Relaxed structures from a DFT study of O2 adsorbed on amorphous Si3N4 with 4.3 NH2 and 4.3 NH per nm²

They can include metastable forms and reference structures, such as a clean host or a free molecule. Learned potentials proposed many of the starting structures, and made any amorphous part.

A slab (H28N46O2Si31, net moment 2 μB), relaxed in r2SCAN+rVV10 with the first 39 atoms held:
107
Lattice="10.7284 0 0 0.5929 10.8538 0 0 0 26" pbc="T T F"
H 2.188 4.547 5
H 5.754 2.33 5.18
H 10.494 4.261 5.169
H 3.997 7.335 5.398
H 6.981 8.052 5.417
H 3.483 2.948 5.589
H 6.258 10.457 5.727
H 5.228 4.859 5.786
Si 1.007 4.577 5.898
H 1.956 8.568 6.009
H 10.335 1.802 6.179
N 3.734 6.919 6.282
Si 5.192 1.868 6.478
N 3.711 2.662 6.536
N 8.811 6.255 6.483
H 2.967 10.382 6.474
N 5.474 0.144 6.553
H 8.732 0.884 6.606
H 11.187 8.916 6.608
N 0.959 6.191 6.706
Si 7.428 7.49 6.714
N 8.138 0.096 6.828
Si 4.791 5.75 6.882
Si 2.231 7.385 6.867
N 10.335 8.554 7.019
N 1.193 3.546 7.276
Si 10.277 6.88 7.401
N 3.258 10.443 7.433
Si 10.619 2.415 7.501
N 6.178 6.616 7.522
Si 6.697 0.455 7.707
N 6.376 2.136 7.84
Si 2.889 3.427 7.774
Si 9.291 9.658 7.783
Si 8.696 4.95 7.914
N 7.897 8.588 7.904
N 9.094 3.269 7.985
N 3.942 4.813 8.137
N 2.371 7.853 8.543
Si 2.262 0.795 8.617
N 0.539 1.135 8.558
Si 3.486 9.26 8.628
Si 7.497 3.029 8.837
N 9.797 5.968 8.784
N 7.274 4.739 8.89
N 3.067 2.267 9.008
N 4.981 8.625 8.998
Si 6.64 8.917 9.04
Si 6.425 6.198 9.215
N 7.102 10.531 9.344
N 9.646 10.52 9.315
Si 3.917 5.094 9.824
N 3.432 10.559 9.805
Si 10.526 0.267 9.897
Si 1.964 7.065 10.1
N 7.037 7.588 10.098
N 5.013 6.282 10.246
N 2.292 5.341 10.273
Si 10.035 5.743 10.441
N 7.79 2.458 10.457
Si 8.426 10.34 10.509
Si 3.646 2.451 10.635
N 4.626 3.793 10.606
Si 4.703 7.942 10.612
N 0.967 9.681 10.611
N 10.525 4.11 10.791
N 11.111 7.05 10.761
N 3.035 7.989 11.14
N 4.742 1.271 11.246
N 10.482 1.357 11.265
Si 9.44 2.777 11.271
Si 4.384 10.704 11.26
Si 1.44 4.255 11.392
Si 10.639 8.575 11.421
N 8.962 8.864 11.371
Si 6.454 1.778 11.539
H 5.098 4.016 11.477
N 8.721 6.017 11.502
Si 7.925 7.507 11.539
N 2.221 2.702 11.614
N 5.267 9.273 11.585
Si 2.149 9.365 11.838
N 7.386 0.391 11.9
Si 1.263 1.385 12.242
H 8.608 5.333 12.242
N 2.954 10.826 12.312
H 5.761 9.11 12.456
H 7.843 10.667 12.717
N 6.212 2.891 12.818
N 9.048 3.233 12.903
N 0.863 8.811 12.874
N 1.369 4.943 12.975
H 1.355 5.951 13.037
N 7.058 7.641 13.042
H 6.981 3.439 13.175
H 6.466 6.856 13.288
H 9.89 3.575 13.364
H 8.688 2.472 13.468
H 5.457 2.746 13.468
H 0.958 8.153 13.633
H 1.978 4.545 13.673
O 4.194 6.228 13.772
H 7.66 7.843 13.83
N 0.752 1.724 13.853
H 10.659 1.201 14.126
O 3.689 7.222 14.236
H 1.473 1.547 14.541

A slab (H28N46O2Si31, net moment 2 μB), relaxed in r2SCAN+rVV10 with the first 39 atoms held:
107
Lattice="10.7284 0 0 0.5929 10.8538 0 0 0 26" pbc="T T F"
H 2.188 4.547 5
H 5.754 2.33 5.18
H 10.494 4.261 5.169
H 3.997 7.335 5.398
H 6.981 8.052 5.417
H 3.483 2.948 5.589
H 6.258 10.457 5.727
H 5.228 4.859 5.786
Si 1.007 4.577 5.898
H 1.956 8.568 6.009
H 10.335 1.802 6.179
N 3.734 6.919 6.282
Si 5.192 1.868 6.478
N 3.711 2.662 6.536
N 8.811 6.255 6.483
H 2.967 10.382 6.474
N 5.474 0.144 6.553
H 8.732 0.884 6.606
H 11.187 8.916 6.608
N 0.959 6.191 6.706
Si 7.428 7.49 6.714
N 8.138 0.096 6.828
Si 4.791 5.75 6.882
Si 2.231 7.385 6.867
N 10.335 8.554 7.019
N 1.193 3.546 7.276
Si 10.277 6.88 7.401
N 3.258 10.443 7.433
Si 10.619 2.415 7.501
N 6.178 6.616 7.522
Si 6.697 0.455 7.707
N 6.376 2.136 7.84
Si 2.889 3.427 7.774
Si 9.291 9.658 7.783
Si 8.696 4.95 7.914
N 7.897 8.588 7.904
N 9.094 3.269 7.985
N 3.942 4.813 8.137
N 2.371 7.853 8.543
Si 2.262 0.795 8.617
N 0.539 1.136 8.56
Si 3.486 9.261 8.628
Si 7.497 3.029 8.837
N 9.798 5.966 8.785
N 7.273 4.739 8.89
N 3.07 2.265 9.005
N 4.98 8.625 8.998
Si 6.639 8.918 9.039
Si 6.425 6.198 9.215
N 7.102 10.531 9.344
N 9.646 10.52 9.314
Si 3.918 5.095 9.824
N 3.43 10.558 9.806
Si 10.526 0.267 9.897
Si 1.964 7.067 10.1
N 7.034 7.59 10.099
N 5.013 6.281 10.246
N 2.294 5.344 10.275
Si 10.037 5.742 10.444
N 7.79 2.457 10.456
Si 8.427 10.339 10.508
Si 3.647 2.449 10.632
N 4.628 3.792 10.602
Si 4.705 7.942 10.614
N 0.969 9.681 10.61
N 10.527 4.107 10.794
N 11.111 7.052 10.756
N 3.036 7.988 11.145
N 4.741 1.27 11.245
N 10.48 1.355 11.268
Si 9.439 2.777 11.269
Si 4.382 10.704 11.261
Si 1.446 4.258 11.392
Si 10.64 8.574 11.419
N 8.963 8.863 11.367
Si 6.454 1.774 11.538
H 5.102 4.013 11.472
N 8.721 6.018 11.502
Si 7.925 7.509 11.538
N 2.219 2.699 11.604
N 5.265 9.275 11.586
Si 2.147 9.365 11.839
N 7.386 0.388 11.899
Si 1.264 1.388 12.237
H 8.607 5.337 12.244
N 2.95 10.827 12.314
H 5.776 9.119 12.448
H 7.845 10.665 12.716
N 6.209 2.883 12.819
N 9.04 3.231 12.902
N 0.861 8.809 12.874
N 1.4 4.969 12.963
H 1.56 5.962 13.046
N 7.057 7.652 13.039
H 6.969 3.443 13.177
H 6.421 6.897 13.267
H 9.874 3.579 13.369
H 8.672 2.473 13.464
H 5.447 2.743 13.461
O 4.402 5.663 13.475
H 0.951 8.138 13.623
H 1.809 4.454 13.726
H 7.66 7.813 13.836
N 0.77 1.754 13.85
H 10.659 1.263 14.133
H 1.489 1.548 14.532
O 4.476 5.12 14.552

A slab (H28N46O2Si31), relaxed in r2SCAN+rVV10 with the first 39 atoms held:
107
Lattice="10.7284 0 0 0.5929 10.8538 0 0 0 26" pbc="T T F"
H 2.188 4.547 5
H 5.754 2.33 5.18
H 10.494 4.261 5.169
H 3.997 7.335 5.398
H 6.981 8.052 5.417
H 3.483 2.948 5.589
H 6.258 10.457 5.727
H 5.228 4.859 5.786
Si 1.007 4.577 5.898
H 1.956 8.568 6.009
H 10.335 1.802 6.179
N 3.734 6.919 6.282
Si 5.192 1.868 6.478
N 3.711 2.662 6.536
N 8.811 6.255 6.483
H 2.967 10.382 6.474
N 5.474 0.144 6.553
H 8.732 0.884 6.606
H 11.187 8.916 6.608
N 0.959 6.191 6.706
Si 7.428 7.49 6.714
N 8.138 0.096 6.828
Si 4.791 5.75 6.882
Si 2.231 7.385 6.867
N 10.335 8.554 7.019
N 1.193 3.546 7.276
Si 10.277 6.88 7.401
N 3.258 10.443 7.433
Si 10.619 2.415 7.501
N 6.178 6.616 7.522
Si 6.697 0.455 7.707
N 6.376 2.136 7.84
Si 2.889 3.427 7.774
Si 9.291 9.658 7.783
Si 8.696 4.95 7.914
N 7.897 8.588 7.904
N 9.094 3.269 7.985
N 3.942 4.813 8.137
N 2.371 7.853 8.543
Si 2.243 0.796 8.616
N 0.529 1.121 8.594
Si 3.471 9.261 8.629
Si 7.498 3.029 8.836
N 9.801 5.987 8.797
N 7.272 4.74 8.882
N 4.982 8.665 8.95
N 3.064 2.263 9.005
Si 6.631 8.937 9.008
Si 6.394 6.18 9.202
N 7.122 10.544 9.317
N 9.711 10.479 9.332
Si 3.887 5.098 9.817
N 3.365 10.547 9.82
Si 10.55 0.244 10
Si 1.967 7.092 10.12
N 6.895 7.611 10.117
N 4.983 6.271 10.21
N 2.271 5.364 10.278
N 7.805 2.466 10.453
Si 10.036 5.778 10.461
Si 8.426 10.338 10.474
Si 3.652 2.471 10.626
N 4.629 3.81 10.589
Si 4.796 7.947 10.563
N 10.521 4.148 10.83
N 0.396 7.085 10.842
N 0.891 9.699 11.02
N 3.103 8.016 11.057
N 4.769 1.288 11.192
N 8.861 8.82 11.192
Si 4.402 10.74 11.239
N 10.512 1.408 11.286
Si 9.447 2.804 11.276
Si 1.447 4.296 11.422
Si 6.475 1.776 11.531
H 5.084 4.042 11.466
N 8.673 6.03 11.466
Si 7.848 7.505 11.524
N 2.244 2.751 11.619
Si 10.489 8.531 11.564
N 5.259 9.307 11.571
N 7.41 0.383 11.875
Si 2.332 9.35 11.891
H 8.556 5.35 12.21
N 2.414 0.049 12.309
Si 1.301 1.43 12.253
H 5.817 9.176 12.409
H 7.886 10.658 12.696
N 6.203 2.863 12.821
N 9.019 3.224 12.91
N 1.47 5.009 13
N 7.042 7.681 13.044
H 6.935 3.447 13.195
H 0.777 5.72 13.198
O 10.281 8.469 13.222
H 6.375 6.973 13.326
H 8.61 2.459 13.436
H 5.407 2.74 13.425
H 9.855 3.505 13.414
H 2.145 7.449 13.391
N 1.961 8.454 13.365
H 1.494 4.338 13.757
H 7.708 7.825 13.796
N 0.794 1.777 13.867
H 10.676 1.292 14.137
O 0.897 8.8 14.067
H 1.503 1.555 14.556

A slab (H28N46O2Si31, net moment 2 μB), relaxed in r2SCAN+rVV10 with the first 39 atoms held:
107
Lattice="10.7284 0 0 0.5929 10.8538 0 0 0 26" pbc="T T F"
H 2.188 4.547 5
H 5.754 2.33 5.18
H 10.494 4.261 5.169
H 3.997 7.335 5.398
H 6.981 8.052 5.417
H 3.483 2.948 5.589
H 6.258 10.457 5.727
H 5.228 4.859 5.786
Si 1.007 4.577 5.898
H 1.956 8.568 6.009
H 10.335 1.802 6.179
N 3.734 6.919 6.282
Si 5.192 1.868 6.478
N 3.711 2.662 6.536
N 8.811 6.255 6.483
H 2.967 10.382 6.474
N 5.474 0.144 6.553
H 8.732 0.884 6.606
H 11.187 8.916 6.608
N 0.959 6.191 6.706
Si 7.428 7.49 6.714
N 8.138 0.096 6.828
Si 4.791 5.75 6.882
Si 2.231 7.385 6.867
N 10.335 8.554 7.019
N 1.193 3.546 7.276
Si 10.277 6.88 7.401
N 3.258 10.443 7.433
Si 10.619 2.415 7.501
N 6.178 6.616 7.522
Si 6.697 0.455 7.707
N 6.376 2.136 7.84
Si 2.889 3.427 7.774
Si 9.291 9.658 7.783
Si 8.696 4.95 7.914
N 7.897 8.588 7.904
N 9.094 3.269 7.985
N 3.942 4.813 8.137
N 2.371 7.853 8.543
Si 2.262 0.795 8.616
N 0.54 1.138 8.561
Si 3.485 9.261 8.629
Si 7.496 3.029 8.838
N 9.802 5.961 8.787
N 7.274 4.74 8.892
N 3.077 2.262 8.998
N 4.98 8.626 8.999
Si 6.639 8.917 9.04
Si 6.424 6.2 9.216
N 7.102 10.531 9.344
N 9.645 10.522 9.314
Si 3.917 5.098 9.823
N 3.427 10.559 9.807
Si 10.525 0.268 9.897
Si 1.962 7.069 10.101
N 7.037 7.589 10.099
N 5.012 6.284 10.248
N 2.291 5.346 10.269
Si 10.039 5.742 10.448
N 7.787 2.459 10.458
Si 8.424 10.341 10.509
Si 3.652 2.448 10.622
N 4.631 3.793 10.598
Si 4.7 7.944 10.615
N 0.965 9.683 10.611
N 10.528 4.111 10.823
N 11.109 7.055 10.76
N 3.033 7.995 11.138
N 4.74 1.269 11.24
N 10.479 1.355 11.269
Si 9.433 2.774 11.273
Si 4.378 10.705 11.263
Si 1.463 4.259 11.393
Si 10.638 8.577 11.421
N 8.961 8.866 11.37
Si 6.447 1.776 11.542
H 5.079 4.029 11.477
N 8.727 6.023 11.512
Si 7.923 7.511 11.541
N 2.222 2.694 11.583
N 5.26 9.275 11.589
Si 2.145 9.367 11.839
N 7.384 0.391 11.898
Si 1.268 1.396 12.225
H 8.586 5.323 12.232
N 2.944 10.831 12.316
H 5.771 9.119 12.452
H 7.847 10.671 12.719
N 6.193 2.854 12.844
N 9.005 3.204 12.905
N 0.859 8.814 12.876
N 1.584 4.968 12.958
N 7.054 7.652 13.04
H 1.229 5.906 13.08
H 6.902 3.482 13.187
H 6.421 6.898 13.278
H 8.559 2.45 13.416
H 5.353 2.807 13.395
H 9.85 3.438 13.417
H 0.968 8.15 13.627
H 1.353 4.377 13.744
N 0.781 1.818 13.835
H 7.652 7.831 13.837
O 4.19 6.408 13.892
H 10.721 1.273 14.163
O 3.627 7.393 14.3
H 1.533 1.693 14.502

A slab (H28N46O2Si31), relaxed in r2SCAN+rVV10 with the first 39 atoms held:
107
Lattice="10.7284 0 0 0.5929 10.8538 0 0 0 26" pbc="T T F"
H 2.188 4.547 5
H 5.754 2.33 5.18
H 10.494 4.261 5.169
H 3.997 7.335 5.398
H 6.981 8.052 5.417
H 3.483 2.948 5.589
H 6.258 10.457 5.727
H 5.228 4.859 5.786
Si 1.007 4.577 5.898
H 1.956 8.568 6.009
H 10.335 1.802 6.179
N 3.734 6.919 6.282
Si 5.192 1.868 6.478
N 3.711 2.662 6.536
N 8.811 6.255 6.483
H 2.967 10.382 6.474
N 5.474 0.144 6.553
H 8.732 0.884 6.606
H 11.187 8.916 6.608
N 0.959 6.191 6.706
Si 7.428 7.49 6.714
N 8.138 0.096 6.828
Si 4.791 5.75 6.882
Si 2.231 7.385 6.867
N 10.335 8.554 7.019
N 1.193 3.546 7.276
Si 10.277 6.88 7.401
N 3.258 10.443 7.433
Si 10.619 2.415 7.501
N 6.178 6.616 7.522
Si 6.697 0.455 7.707
N 6.376 2.136 7.84
Si 2.889 3.427 7.774
Si 9.291 9.658 7.783
Si 8.696 4.95 7.914
N 7.897 8.588 7.904
N 9.094 3.269 7.985
N 3.942 4.813 8.137
N 2.371 7.853 8.543
Si 2.247 0.803 8.618
N 0.528 1.15 8.584
Si 3.458 9.275 8.694
Si 7.494 3.019 8.838
N 9.782 5.996 8.803
N 7.285 4.735 8.88
N 3.065 2.278 9.01
N 4.967 8.654 9.028
Si 6.608 8.953 9.007
Si 6.475 6.191 9.171
N 9.664 10.521 9.32
N 7.097 10.553 9.318
Si 3.811 5.041 9.8
N 3.348 10.589 9.846
Si 10.525 0.286 9.95
N 4.996 6.197 10.107
Si 1.918 7.077 10.063
N 6.892 7.628 10.135
N 2.197 5.335 10.2
N 7.73 2.474 10.464
Si 9.997 5.802 10.481
Si 8.402 10.367 10.487
Si 3.584 2.463 10.66
N 4.556 3.814 10.656
Si 4.883 7.932 10.695
N 11.096 7.11 10.814
N 0.954 9.725 10.773
N 10.458 4.165 10.851
N 3.135 7.895 10.947
N 4.644 1.277 11.282
N 10.415 1.421 11.286
Si 9.357 2.826 11.29
N 8.884 8.865 11.268
Si 4.242 10.723 11.328
Si 1.392 4.324 11.401
H 4.953 4.121 11.537
N 8.648 6.07 11.495
Si 10.55 8.622 11.467
Si 6.37 1.769 11.557
N 2.149 2.767 11.589
O 5.226 6.429 11.561
Si 7.841 7.551 11.57
N 5.188 9.355 11.649
N 7.336 0.397 11.88
H 8.513 5.362 12.21
Si 1.87 9.567 12.25
Si 1.171 1.532 12.275
O 2.795 8.179 12.333
N 2.228 0.127 12.428
H 5.635 9.23 12.549
H 7.789 10.659 12.688
N 6.145 2.8 12.9
N 8.91 3.302 12.897
N 1.471 5.122 12.919
H 1.841 6.061 12.974
H 6.767 3.56 13.126
N 7.09 7.786 13.104
N 11.157 9.058 13.071
H 5.237 2.858 13.33
H 9.729 3.612 13.412
H 8.436 2.599 13.453
H 6.47 7.068 13.452
H 1.69 4.573 13.735
H 7.728 8.083 13.83
H 0.476 8.402 13.84
N 0.661 1.995 13.859
H 10.54 1.544 14.174
H 1.376 1.844 14.56
